Relaxed crystal structures

CrMoCl6 (P-31m), relaxed in r2SCAN+U+rVV10:
{"group": "P-31m", "cell": {"a": 6.118, "c": 6.057}, "sites": [["Cr", "1a", 0, 0, 0], ["Mo", "1b", 0, 0, 0.5], ["Cl", "6k", 0.3065, 0, 0.2363]]}

CrMoCl6 (P-31m), relaxed in HSE06:
{"group": "P-31m", "cell": {"a": 6.978, "c": 6.019}, "sites": [["Cr", "1a", 0, 0, 0], ["Mo", "1b", 0, 0, 0.5], ["Cl", "6k", 0.2669, 0, 0.2385]]}

CrWCl6 (P-31m), relaxed in r2SCAN+U+rVV10:
{"group": "P-31m", "cell": {"a": 6.114, "c": 6.041}, "sites": [["Cr", "1a", 0, 0, 0], ["W", "1b", 0, 0, 0.5], ["Cl", "6k", 0.3068, 0, 0.237]]}

CrWCl6 (P-31m), relaxed in r2SCAN+U+rVV10:
{"group": "P-31m", "cell": {"a": 6.095, "c": 6.207}, "sites": [["Cr", "1a", 0, 0, 0], ["W", "1b", 0, 0, 0.5], ["Cl", "6k", 0.3043, 0, 0.2374]]}

CsCrVCl6 (P3m1), relaxed in r2SCAN+U+rVV10:
{"group": "P3m1", "cell": {"a": 7.098, "c": 5.963}, "sites": [["Cs", "1b", "1/3", "2/3", 0.75], ["Cr", "1a", 0, 0, 0.0104], ["V", "1a", 0, 0, 0.5065], ["Cl", "3d", 0.1548, 0.8452, 0.2443], ["Cl", "3d", 0.8462, 0.1538, 0.7724]]}

CsCrNbCl6 (Cc), relaxed in r2SCAN+U+rVV10:
{"group": "Cc", "cell": {"a": 17.459, "b": 7.162, "c": 12.265, "beta": 134.17}, "sites": [["Cs", "4a", 0, 0.0112, 0], ["Cr", "4a", 0.1658, 0.4928, 0.7948], ["Nb", "4a", 0.1636, 0.4706, 0.5282], ["Cl", "4a", 0.0149, 0.4795, 0.5221], ["Cl", "4a", 0.0705, 0.2404, 0.3266], ["Cl", "4a", 0.0872, 0.2703, 0.8393], ["Cl", "4a", 0.2399, 0.2896, 0.2344], ["Cl", "4a", 0.2521, 0.2402, 0.732], ["Cl", "4a", 0.3216, 0.4908, 0.5599]]}

CsCrWCl6 (Cm), relaxed in r2SCAN+U+rVV10:
{"group": "Cm", "cell": {"a": 12.604, "b": 7.025, "c": 6.156, "beta": 88.18}, "sites": [["Cs", "2a", 0.3333, 0, 0.75], ["Cr", "2a", 0.0084, 0, -0.0049], ["W", "2a", 0.0104, 0, 0.4903], ["Cl", "2a", 0.1766, 0, 0.2708], ["Cl", "4b", 0.9383, 0.2388, 0.2399], ["Cl", "2a", 0.845, 0, 0.7141], ["Cl", "4b", 0.0806, 0.2368, 0.7472]]}

CrCl3 (R-3), relaxed in r2SCAN+U+rVV10:
{"group": "R-3", "cell": {"a": 5.973, "c": 17.25}, "sites": [["Cr", "6c", 0, 0, 0.3335], ["Cl", "18f", 0.3532, 0.0007, 0.0774]]}

CsCrWCl6 (Cm), relaxed in HSE06:
{"group": "Cm", "cell": {"a": 13.357, "b": 7.308, "c": 6.161, "beta": 87.31}, "sites": [["Cs", "2a", 0.3333, 0, 0.75], ["Cr", "2a", 0.0153, 0, 0.011], ["W", "2a", 0.0175, 0, 0.5064], ["Cl", "2a", 0.1745, 0, 0.2887], ["Cl", "4b", 0.9514, 0.2284, 0.2609], ["Cl", "2a", 0.862, 0, 0.7294], ["Cl", "4b", 0.0819, 0.2262, 0.7583]]}
